Relaxed structures from a DFT study of the bcc W(110) / D023 Al3Zr(114) junction

They can include metastable forms and reference structures, such as a clean host or a free molecule. Learned potentials proposed many of the starting structures, and made any amorphous part.

The stack (60 Al, 80 W and 20 Zr atoms), relaxed in r2SCAN under constraints:
160
Lattice="10.5984 0 0 3.1705 10.8622 0 0 0 34" pbc="T T F"
W 3.841 0.679 6.5
W 9.141 0.679 6.5
W 0.926 2.037 6.5
W 6.225 2.037 6.5
W 3.309 3.394 6.5
W 8.608 3.394 6.5
W 5.693 4.752 6.5
W 10.992 4.752 6.5
W 2.777 6.11 6.5
W 8.076 6.11 6.5
W 5.161 7.468 6.5
W 10.46 7.468 6.5
W 7.544 8.826 6.5
W 12.843 8.826 6.5
W 4.628 10.183 6.5
W 9.928 10.183 6.5
W 0 0 8.73
W 5.299 0 8.73
W 2.384 1.358 8.73
W 7.683 1.358 8.73
W 4.767 2.716 8.73
W 10.066 2.716 8.73
W 1.851 4.073 8.73
W 7.151 4.073 8.73
W 4.235 5.431 8.73
W 9.534 5.431 8.73
W 6.618 6.789 8.73
W 11.918 6.789 8.73
W 3.703 8.147 8.73
W 9.002 8.147 8.73
W 6.086 9.504 8.73
W 11.385 9.504 8.73
W 3.841 0.68 10.965
W 9.139 0.68 10.961
W 0.926 2.041 10.962
W 6.225 2.036 10.964
W 3.31 3.394 10.969
W 8.607 3.398 10.972
W 5.692 4.753 10.966
W 10.991 4.752 10.964
W 2.776 6.107 10.967
W 8.075 6.11 10.967
W 5.162 7.466 10.962
W 10.458 7.466 10.966
W 7.545 8.824 10.967
W 12.845 8.826 10.956
W 4.631 10.182 10.966
W 9.924 10.185 10.967
W 10.599 0.015 13.17
W 2.376 1.357 13.18
W 7.684 1.366 13.187
W 4.772 2.715 13.186
W 10.063 2.711 13.188
W 1.846 4.077 13.192
W 7.145 4.07 13.191
W 4.232 5.438 13.191
W 9.529 5.435 13.193
W 6.619 6.787 13.197
W 11.915 6.784 13.181
W 3.711 8.139 13.168
W 8.999 8.145 13.196
W 6.092 9.501 13.185
W 11.381 9.503 13.171
W 8.469 10.86 13.19
W 12.87 8.832 15.29
W 3.812 0.688 15.378
W 9.13 0.679 15.4
W 0.92 2.045 15.42
W 6.253 2.016 15.413
W 3.338 3.379 15.384
W 5.667 4.756 15.408
W 10.947 4.757 15.377
W 8.076 6.101 15.382
W 5.132 7.49 15.425
W 7.556 8.813 15.441
W 4.625 10.189 15.399
W 9.968 10.156 15.393
W 8.597 3.401 15.463
W 2.757 6.108 15.454
W 10.484 7.458 15.451
Al 1.798 4.006 17.386
Al 8.332 10.792 17.424
Al 10.522 0.01 17.509
Al 6.626 6.793 17.517
Al 3.553 8.192 17.522
Al 11.595 9.318 17.493
Al 4.858 2.541 17.585
Al 10.125 2.677 17.634
Al 7.023 4.084 17.574
Al 9.412 5.316 17.633
Al 6.045 9.432 17.557
Al 11.801 6.559 17.685
Zr 7.623 1.181 17.88
Zr 2.349 1.327 17.899
Zr 4.147 5.408 17.862
Zr 9.12 8.146 17.863
Al 5.151 7.715 19.936
Al 0.649 1.646 20.144
Al 6.425 2.996 20.084
Zr 7.134 5.746 20.138
Al 2.418 7.03 20.104
Zr 5.466 0.358 20.214
Al 3.6 2.439 20.168
Al 9.182 3.621 20.165
Zr 1.53 4.342 20.212
Al 10.034 6.445 20.187
Al 10.787 9.139 20.165
Zr 3.127 9.783 20.197
Al 5.92 10.464 20.166
Al 7.972 8.447 20.3
Al 8.417 0.955 20.514
Al 4.391 5.077 20.501
Zr 4.847 3.379 22.548
Al 10.57 4.765 22.549
Al 3.657 8.095 22.498
Zr 6.375 8.84 22.487
Al 4.092 0.664 22.616
Al 2.07 2.712 22.572
Al 7.77 4.06 22.582
Al 2.828 5.398 22.629
Al 5.762 6.084 22.65
Al 8.547 6.781 22.595
Zr 11.496 7.44 22.609
Al 9.35 9.519 22.61
Al 12.194 10.165 22.602
Al 4.432 10.843 22.565
Al 6.934 1.345 22.678
Zr 9.924 2.014 22.662
Zr 2.538 1.106 24.901
Zr 4.123 6.537 24.901
Al 10.374 0.406 24.964
Al 5.471 1.762 24.963
Al 8.308 2.448 24.96
Al 11.167 3.121 24.964
Al 3.427 3.795 24.968
Al 6.264 4.481 24.965
Zr 9.197 5.137 25.026
Al 11.959 5.837 24.964
Al 7.056 7.193 24.963
Al 9.893 7.879 24.96
Al 12.752 8.553 24.964
Al 5.012 9.226 24.968
Al 7.849 9.912 24.965
Zr 10.783 10.568 25.026
Al 6.034 0.14 27.331
Al 8.893 0.814 27.335
Al 1.154 1.487 27.339
Al 3.99 2.173 27.336
Al 9.686 3.529 27.335
Zr 1.849 4.23 27.273
Al 4.783 4.885 27.334
Al 7.62 5.572 27.331
Al 10.478 6.245 27.335
Al 2.739 6.918 27.339
Al 5.576 7.604 27.336
Al 11.271 8.96 27.335
Zr 3.435 9.661 27.273
Al 6.368 10.316 27.334
Zr 6.924 2.829 27.397
Zr 8.509 8.26 27.397

The stack (60 Al, 80 W and 20 Zr atoms), relaxed in r2SCAN under constraints:
160
Lattice="10.5984 0 0 3.1705 10.8622 0 0 0 34" pbc="T T F"
W 3.841 0.679 6.5
W 9.141 0.679 6.5
W 0.926 2.037 6.5
W 6.225 2.037 6.5
W 3.309 3.394 6.5
W 8.608 3.394 6.5
W 5.693 4.752 6.5
W 10.992 4.752 6.5
W 2.777 6.11 6.5
W 8.076 6.11 6.5
W 5.161 7.468 6.5
W 10.46 7.468 6.5
W 7.544 8.826 6.5
W 12.843 8.826 6.5
W 4.628 10.183 6.5
W 9.928 10.183 6.5
W 0 0 8.73
W 5.299 0 8.73
W 2.384 1.358 8.73
W 7.683 1.358 8.73
W 4.767 2.716 8.73
W 10.066 2.716 8.73
W 1.851 4.073 8.73
W 7.151 4.073 8.73
W 4.235 5.431 8.73
W 9.534 5.431 8.73
W 6.618 6.789 8.73
W 11.918 6.789 8.73
W 3.703 8.147 8.73
W 9.002 8.147 8.73
W 6.086 9.504 8.73
W 11.385 9.504 8.73
W 3.841 0.68 10.965
W 9.138 0.675 10.968
W 0.923 2.033 10.968
W 6.226 2.037 10.965
W 3.31 3.392 10.963
W 8.608 3.391 10.97
W 5.696 4.749 10.963
W 10.993 4.752 10.958
W 2.779 6.108 10.965
W 8.076 6.109 10.966
W 5.158 7.47 10.963
W 10.46 7.468 10.962
W 7.544 8.824 10.959
W 12.843 8.83 10.965
W 4.627 10.186 10.964
W 9.93 10.185 10.97
W 5.298 0 13.179
W 10.593 -0.001 13.198
W 2.38 1.361 13.19
W 7.675 1.355 13.193
W 4.769 2.712 13.191
W 10.067 2.715 13.18
W 1.853 4.062 13.171
W 7.151 4.075 13.196
W 4.251 5.427 13.173
W 9.531 5.426 13.183
W 6.62 6.78 13.176
W 11.92 6.799 13.172
W 3.692 8.154 13.176
W 9.012 8.152 13.176
W 6.084 9.508 13.171
W 11.382 9.492 13.205
W 11.013 4.758 15.33
W 2.806 6.104 15.335
W 7.557 8.816 15.318
W 3.833 0.676 15.418
W 9.095 0.684 15.367
W 6.227 2.035 15.369
W 3.289 3.408 15.407
W 5.711 4.734 15.45
W 8.11 6.095 15.402
W 5.15 7.477 15.373
W 10.431 7.46 15.429
W 4.647 10.166 15.391
W 0.912 2.024 15.454
W 8.634 3.384 15.453
W 12.829 8.827 15.478
W 9.911 10.182 15.475
Al 12.019 6.723 17.425
Al 13.648 10.822 17.419
Al 4.788 2.768 17.498
Al 1.745 4.089 17.539
Al 4.142 5.385 17.544
Al 9.741 5.416 17.53
Al 6.468 6.713 17.462
Al 6.276 9.391 17.513
Al 5.263 0.084 17.588
Al 7.644 1.297 17.617
Al 8.785 8.07 17.565
Al 10.02 2.58 17.69
Zr 2.295 1.294 17.851
Zr 7.324 4.075 17.875
Zr 3.81 8.183 17.905
Zr 11.297 9.352 17.985
Al 3.558 3.784 19.946
Zr 5.533 1.811 20.114
Al 11.414 3.11 20.097
Zr 7.067 7.283 20.141
Al 5.187 9.37 20.134
Al 7.995 9.945 20.11
Al 8.434 2.515 20.184
Al 9.185 5.169 20.183
Zr 12.154 5.869 20.163
Al 4.37 6.524 20.153
Al 9.945 7.863 20.223
Zr 10.544 0.429 20.251
Al 12.987 8.576 20.27
Al 6.442 4.514 20.393
Al 10.798 10.736 20.413
Al 2.784 1.168 20.489
Al 2.053 4.2 22.493
Zr 4.771 4.941 22.499
Al 10.578 6.277 22.546
Zr 6.407 10.351 22.549
Al 6.145 0.165 22.622
Al 9.003 0.863 22.594
Al 1.231 1.502 22.625
Al 4.153 2.187 22.636
Al 6.946 2.863 22.613
Zr 9.897 3.549 22.603
Al 7.743 5.62 22.62
Al 2.826 6.933 22.56
Al 5.68 7.627 22.582
Al 8.537 8.313 22.575
Al 3.644 9.666 22.581
Zr 11.474 8.966 22.66
Zr 2.52 2.642 24.892
Zr 4.105 8.073 24.892
Al 4.661 0.586 24.956
Zr 7.594 1.242 25.017
Al 10.356 1.942 24.955
Al 5.453 3.298 24.953
Al 8.29 3.984 24.95
Al 11.149 4.658 24.955
Al 3.409 5.331 24.959
Al 6.246 6.017 24.956
Zr 9.179 6.673 25.017
Al 11.941 7.373 24.955
Al 7.039 8.729 24.953
Al 9.875 9.415 24.95
Al 12.734 10.089 24.955
Al 4.994 10.762 24.959
Zr 0.246 0.334 27.263
Al 3.18 0.99 27.325
Al 6.017 1.677 27.321
Al 8.875 2.35 27.326
Al 1.136 3.023 27.33
Al 3.972 3.709 27.327
Al 9.668 5.065 27.326
Zr 1.831 5.766 27.263
Al 4.765 6.421 27.325
Al 7.602 7.108 27.321
Al 10.461 7.781 27.326
Al 2.721 8.454 27.33
Al 5.558 9.14 27.327
Al 11.253 10.496 27.326
Zr 6.906 4.365 27.388
Zr 8.491 9.796 27.388

The stack (60 Al, 80 W and 20 Zr atoms), relaxed in r2SCAN under constraints:
160
Lattice="10.5984 0 0 3.1705 10.8622 0 0 0 34" pbc="T T F"
W 3.841 0.679 6.5
W 9.141 0.679 6.5
W 0.926 2.037 6.5
W 6.225 2.037 6.5
W 3.309 3.394 6.5
W 8.608 3.394 6.5
W 5.693 4.752 6.5
W 10.992 4.752 6.5
W 2.777 6.11 6.5
W 8.076 6.11 6.5
W 5.161 7.468 6.5
W 10.46 7.468 6.5
W 7.544 8.826 6.5
W 12.843 8.826 6.5
W 4.628 10.183 6.5
W 9.928 10.183 6.5
W 0 0 8.73
W 5.299 0 8.73
W 2.384 1.358 8.73
W 7.683 1.358 8.73
W 4.767 2.716 8.73
W 10.066 2.716 8.73
W 1.851 4.073 8.73
W 7.151 4.073 8.73
W 4.235 5.431 8.73
W 9.534 5.431 8.73
W 6.618 6.789 8.73
W 11.918 6.789 8.73
W 3.703 8.147 8.73
W 9.002 8.147 8.73
W 6.086 9.504 8.73
W 11.385 9.504 8.73
W 3.84 0.679 10.968
W 9.14 0.681 10.967
W 0.924 2.037 10.964
W 6.221 2.038 10.963
W 3.308 3.397 10.967
W 8.608 3.394 10.963
W 5.691 4.752 10.97
W 10.995 4.755 10.968
W 2.778 6.11 10.968
W 8.074 6.111 10.963
W 5.155 7.467 10.971
W 10.46 7.467 10.963
W 7.542 8.825 10.961
W 12.844 8.823 10.966
W 4.628 10.18 10.964
W 9.929 10.184 10.964
W 2.379 1.364 13.183
W 7.68 1.364 13.177
W 4.759 2.715 13.187
W 10.069 2.731 13.184
W 1.851 4.067 13.194
W 7.154 4.075 13.181
W 4.234 5.43 13.201
W 9.533 5.426 13.175
W 6.606 6.798 13.185
W 11.926 6.788 13.194
W 3.702 8.14 13.203
W 8.999 8.15 13.17
W 6.083 9.502 13.185
W 11.39 9.499 13.179
W 3.171 10.856 13.183
W 8.468 10.858 13.179
W 3.824 0.671 15.438
W 9.157 0.673 15.35
W 0.894 2.045 15.403
W 6.18 2.047 15.369
W 3.304 3.395 15.418
W 8.602 3.4 15.435
W 5.723 4.742 15.414
W 2.767 6.101 15.4
W 8.057 6.132 15.352
W 10.456 7.47 15.352
W 7.533 8.837 15.403
W 4.634 10.18 15.354
W 9.939 10.184 15.389
W 10.998 4.767 15.455
W 5.154 7.461 15.48
W 12.852 8.819 15.466
Al 7.627 1.353 17.363
Al 2.229 1.383 17.53
Al 4.34 5.428 17.513
Al 9.393 5.479 17.489
Al 11.811 6.714 17.515
Al 8.988 8.122 17.504
Al 6.076 9.586 17.53
Al 3.204 10.85 17.493
Al 7.137 3.946 17.643
Al 1.994 4.099 17.637
Al 6.718 6.816 17.58
Al 8.576 10.787 17.565
Zr 11.366 9.494 17.841
Zr 4.659 2.618 17.884
Zr 9.988 2.761 17.868
Zr 3.606 8.135 17.966
Al 7.241 8.818 20.011
Al 2.762 2.717 20.102
Al 11.305 4.702 20.145
Zr 9.156 6.795 20.095
Al 4.826 0.718 20.16
Zr 7.565 1.391 20.166
Al 8.585 4.02 20.163
Al 6.425 6.09 20.164
Al 12.103 7.485 20.16
Al 12.943 10.151 20.196
Zr 5.215 10.821 20.177
Al 5.688 3.456 20.266
Zr 3.616 5.406 20.27
Al 10.052 9.49 20.26
Al 10.509 1.982 20.486
Al 4.627 8.063 20.469
Zr 6.935 4.494 22.503
Zr 8.488 9.951 22.482
Al 0.507 0.381 22.593
Al 3.354 1.076 22.55
Al 6.204 1.763 22.608
Al 4.158 3.807 22.581
Al 9.847 5.153 22.566
Al 2.043 5.842 22.556
Al 4.943 6.49 22.614
Al 7.781 7.198 22.555
Al 10.615 7.875 22.585
Al 5.745 9.248 22.584
Al 11.435 10.601 22.593
Al 9.028 2.427 22.662
Zr 1.413 3.091 22.654
Zr 2.954 8.513 22.68
Zr 4.621 2.192 24.893
Zr 6.206 7.623 24.893
Al 6.762 0.135 24.956
Zr 9.696 0.791 25.018
Al 1.859 1.491 24.955
Al 7.555 2.847 24.954
Al 10.391 3.534 24.951
Al 2.652 4.207 24.955
Al 5.51 4.88 24.959
Al 8.347 5.566 24.956
Zr 11.281 6.222 25.018
Al 3.444 6.922 24.955
Al 9.14 8.278 24.954
Al 11.977 8.965 24.951
Al 4.237 9.638 24.955
Al 7.096 10.311 24.959
Al 5.281 0.54 27.325
Al 8.118 1.226 27.322
Al 10.977 1.899 27.326
Al 3.237 2.572 27.331
Al 6.074 3.258 27.328
Al 11.769 4.614 27.326
Zr 3.933 5.315 27.264
Al 6.866 5.971 27.325
Al 9.703 6.657 27.322
Al 12.562 7.33 27.326
Al 4.822 8.003 27.331
Al 7.659 8.689 27.328
Al 13.355 10.046 27.326
Zr 5.518 10.746 27.264
Zr 9.007 3.914 27.389
Zr 10.593 9.345 27.389

The stack (60 Al, 80 W and 20 Zr atoms), relaxed in r2SCAN under constraints:
160
Lattice="10.5984 0 0 3.1705 10.8622 0 0 0 34" pbc="T T F"
W 3.841 0.679 6.5
W 9.141 0.679 6.5
W 0.926 2.037 6.5
W 6.225 2.037 6.5
W 3.309 3.394 6.5
W 8.608 3.394 6.5
W 5.693 4.752 6.5
W 10.992 4.752 6.5
W 2.777 6.11 6.5
W 8.076 6.11 6.5
W 5.161 7.468 6.5
W 10.46 7.468 6.5
W 7.544 8.826 6.5
W 12.843 8.826 6.5
W 4.628 10.183 6.5
W 9.928 10.183 6.5
W 0 0 8.73
W 5.299 0 8.73
W 2.384 1.358 8.73
W 7.683 1.358 8.73
W 4.767 2.716 8.73
W 10.066 2.716 8.73
W 1.851 4.073 8.73
W 7.151 4.073 8.73
W 4.235 5.431 8.73
W 9.534 5.431 8.73
W 6.618 6.789 8.73
W 11.918 6.789 8.73
W 3.703 8.147 8.73
W 9.002 8.147 8.73
W 6.086 9.504 8.73
W 11.385 9.504 8.73
W 3.838 0.682 10.961
W 9.147 0.671 10.963
W 0.929 2.031 10.967
W 6.225 2.038 10.953
W 3.308 3.397 10.967
W 8.612 3.394 10.952
W 10.995 4.749 10.967
W 5.689 4.76 10.96
W 2.778 6.109 10.963
W 8.078 6.116 10.957
W 5.161 7.473 10.967
W 10.463 7.47 10.96
W 7.542 8.823 10.968
W 12.846 8.824 10.974
W 4.627 10.182 10.974
W 9.929 10.179 10.961
W 7.144 4.086 13.147
W 5.292 0.006 13.159
W 7.695 1.335 13.154
W 2.369 1.371 13.197
W 4.769 2.71 13.182
W 10.084 2.696 13.176
W 1.85 4.078 13.192
W 4.255 5.438 13.191
W 9.533 5.449 13.171
W 6.633 6.793 13.214
W 11.924 6.778 13.183
W 3.705 8.137 13.203
W 8.997 8.155 13.178
W 6.07 9.522 13.198
W 11.399 9.491 13.196
W 13.763 10.851 13.226
W 8.606 3.399 15.192
W 6.295 2 15.334
W 3.792 0.693 15.391
W 3.335 3.363 15.415
W 10.97 4.773 15.429
W 2.838 6.088 15.378
W 8.061 6.114 15.441
W 10.498 7.417 15.386
W 5.3 7.488 15.422
W 7.618 8.892 15.407
W 4.574 10.194 15.417
W 9.916 10.2 15.354
W 9.138 0.681 15.508
W 0.878 2.096 15.479
W 5.692 4.708 15.457
W 12.844 8.741 15.471
Al 5.386 2.784 17.626
Al 12.048 6.699 17.593
Al 8.138 10.788 17.567
Al 7.55 0.641 17.656
Al 3.475 4.703 17.697
Al 9.503 5.877 17.7
Zr 8.273 3.336 17.808
Al 7.181 7.864 17.762
Zr 9.927 8.705 17.827
Al 5.506 9.935 17.805
Al 10.462 1.235 17.891
Zr 2.718 1.823 17.924
Al 11.331 3.842 17.882
Al 6.348 5.41 17.856
Zr 4.21 7.432 17.915
Al 12.866 9.604 17.957
Zr 6.042 1.032 20.077
Zr 7.667 6.434 20.131
Al 3.329 0.293 20.194
Al 8.965 1.676 20.201
Al 1.203 2.357 20.221
Al 4.076 3.03 20.155
Al 6.922 3.722 20.188
Al 9.779 4.375 20.206
Zr 2.106 5.048 20.241
Al 4.863 5.765 20.18
Al 10.575 7.095 20.202
Al 2.771 7.816 20.211
Al 5.686 8.439 20.19
Al 8.533 9.132 20.215
Al 11.339 9.85 20.224
Zr 3.729 10.484 20.266
Zr 5.336 4.148 22.466
Zr 6.934 9.572 22.481
Al 9.527 0.059 22.562
Al 1.807 0.725 22.574
Al 4.676 1.397 22.582
Al 7.492 2.085 22.569
Zr 10.436 2.741 22.645
Al 2.591 3.445 22.573
Al 8.288 4.797 22.576
Al 11.106 5.493 22.55
Al 3.382 6.159 22.57
Al 6.257 6.825 22.602
Al 9.082 7.514 22.586
Zr 12.02 8.173 22.644
Al 4.182 8.871 22.574
Al 9.877 10.239 22.583
Al 10.904 1.141 24.94
Zr 3.067 1.841 24.877
Al 6.001 2.497 24.939
Al 8.838 3.183 24.936
Al 11.696 3.856 24.94
Al 3.957 4.529 24.944
Al 6.793 5.216 24.941
Al 12.489 6.572 24.94
Zr 4.652 7.272 24.877
Al 7.586 7.928 24.939
Al 10.423 8.614 24.936
Al 13.282 9.287 24.94
Al 5.542 9.961 24.944
Al 8.379 10.647 24.941
Zr 8.142 0.44 25.002
Zr 9.727 5.872 25.002
Zr 2.379 4.964 27.249
Zr 3.964 10.396 27.249
Al 3.727 0.189 27.31
Al 6.564 0.875 27.307
Al 9.423 1.548 27.311
Al 1.683 2.222 27.315
Al 4.52 2.908 27.312
Al 10.216 4.264 27.311
Al 5.313 5.62 27.31
Al 8.149 6.306 27.307
Al 11.008 6.98 27.311
Al 3.268 7.653 27.315
Al 6.105 8.339 27.312
Al 11.801 9.695 27.311
Zr 7.454 3.564 27.373
Zr 9.039 8.995 27.373

One of the parted halves (80 W atoms), relaxed in r2SCAN with the first 32 atoms held:
80
Lattice="10.5984 0 0 3.1705 10.8622 0 0 0 34" pbc="T T F"
W 3.841 0.679 6.5
W 9.141 0.679 6.5
W 0.926 2.037 6.5
W 6.225 2.037 6.5
W 3.309 3.394 6.5
W 8.608 3.394 6.5
W 5.693 4.752 6.5
W 10.992 4.752 6.5
W 2.777 6.11 6.5
W 8.076 6.11 6.5
W 5.161 7.468 6.5
W 10.46 7.468 6.5
W 7.544 8.826 6.5
W 12.843 8.826 6.5
W 4.628 10.183 6.5
W 9.928 10.183 6.5
W 0 0 8.73
W 5.299 0 8.73
W 2.384 1.358 8.73
W 7.683 1.358 8.73
W 4.767 2.716 8.73
W 10.066 2.716 8.73
W 1.851 4.073 8.73
W 7.151 4.073 8.73
W 4.235 5.431 8.73
W 9.534 5.431 8.73
W 6.618 6.789 8.73
W 11.918 6.789 8.73
W 3.703 8.147 8.73
W 9.002 8.147 8.73
W 6.086 9.504 8.73
W 11.385 9.504 8.73
W 3.841 0.679 10.961
W 9.141 0.679 10.961
W 0.926 2.036 10.961
W 6.225 2.036 10.961
W 3.309 3.394 10.961
W 8.608 3.394 10.961
W 5.693 4.752 10.961
W 10.992 4.752 10.961
W 2.777 6.11 10.961
W 8.076 6.11 10.961
W 5.161 7.468 10.961
W 10.46 7.467 10.96
W 7.544 8.825 10.961
W 12.843 8.825 10.961
W 4.628 10.183 10.961
W 9.928 10.183 10.96
W 0 -0.001 13.196
W 5.299 -0.001 13.196
W 2.384 1.357 13.196
W 7.683 1.357 13.196
W 4.767 2.715 13.197
W 10.066 2.715 13.196
W 1.852 4.073 13.196
W 7.15 4.073 13.196
W 4.235 5.431 13.197
W 9.534 5.431 13.196
W 6.618 6.788 13.196
W 11.918 6.789 13.196
W 3.703 8.146 13.196
W 9.002 8.146 13.196
W 6.086 9.504 13.196
W 11.386 9.504 13.196
W 3.842 0.678 15.342
W 9.14 0.679 15.342
W 0.926 2.037 15.342
W 6.226 2.035 15.342
W 3.309 3.394 15.342
W 8.609 3.394 15.342
W 5.694 4.751 15.342
W 10.992 4.752 15.341
W 2.776 6.11 15.342
W 8.077 6.109 15.342
W 5.16 7.467 15.342
W 10.46 7.467 15.342
W 7.544 8.824 15.342
W 12.843 8.825 15.342
W 4.628 10.183 15.342
W 9.928 10.182 15.342

One of the parted halves (60 Al and 20 Zr atoms), relaxed in r2SCAN with the first 32 atoms held:
80
Lattice="10.5984 0 0 3.1705 10.8622 0 0 0 34" pbc="T T F"
Zr 2.538 1.106 24.901
Zr 4.123 6.537 24.901
Al 10.374 0.406 24.964
Al 5.471 1.762 24.963
Al 8.308 2.448 24.96
Al 11.167 3.121 24.964
Al 3.427 3.795 24.968
Al 6.264 4.481 24.965
Zr 9.197 5.137 25.026
Al 11.959 5.837 24.964
Al 7.056 7.193 24.963
Al 9.893 7.879 24.96
Al 12.752 8.553 24.964
Al 5.012 9.226 24.968
Al 7.849 9.912 24.965
Zr 10.783 10.568 25.026
Al 6.034 0.14 27.331
Al 8.893 0.814 27.335
Al 1.154 1.487 27.339
Al 3.99 2.173 27.336
Al 9.686 3.529 27.335
Zr 1.849 4.23 27.273
Al 4.783 4.885 27.334
Al 7.62 5.572 27.331
Al 10.478 6.245 27.335
Al 2.739 6.918 27.339
Al 5.576 7.604 27.336
Al 11.271 8.96 27.335
Zr 3.435 9.661 27.273
Al 6.368 10.316 27.334
Zr 6.924 2.829 27.397
Zr 8.509 8.26 27.397
Al 5.061 1.895 17.596
Al 5.839 4.591 17.597
Al 6.646 7.327 17.598
Al 7.426 10.023 17.595
Al 3.033 3.917 17.669
Al 8.825 5.249 17.746
Al 4.62 9.348 17.67
Al 10.403 10.682 17.74
Zr 7.832 2.586 17.851
Zr 9.418 8.018 17.852
Al 9.968 0.552 17.967
Zr 2.262 1.196 17.968
Al 10.738 3.223 17.965
Al 11.555 5.983 17.965
Zr 3.846 6.628 17.968
Al 12.322 8.656 17.967
Zr 5.533 0.281 20.133
Al 3.579 2.307 20.145
Al 4.363 4.997 20.147
Zr 7.118 5.711 20.133
Al 5.164 7.738 20.145
Al 5.948 10.427 20.146
Al 8.429 0.95 20.238
Al 0.683 1.627 20.243
Al 6.382 2.979 20.173
Al 9.219 3.656 20.242
Al 10.015 6.383 20.239
Al 2.267 7.059 20.243
Al 7.97 8.41 20.176
Al 10.804 9.089 20.242
Zr 1.582 4.312 20.316
Zr 3.168 9.744 20.316
Zr 4.812 3.413 22.481
Zr 6.397 8.844 22.482
Al 4.143 0.663 22.603
Al 6.957 1.353 22.593
Al 2.067 2.707 22.592
Al 7.751 4.068 22.591
Al 10.565 4.76 22.578
Al 2.86 5.425 22.591
Al 5.727 6.094 22.603
Al 8.541 6.784 22.595
Al 3.652 8.138 22.592
Al 9.337 9.5 22.591
Al 12.152 10.191 22.579
Al 4.446 10.856 22.591
Zr 9.908 2.006 22.686
Zr 11.494 7.438 22.685
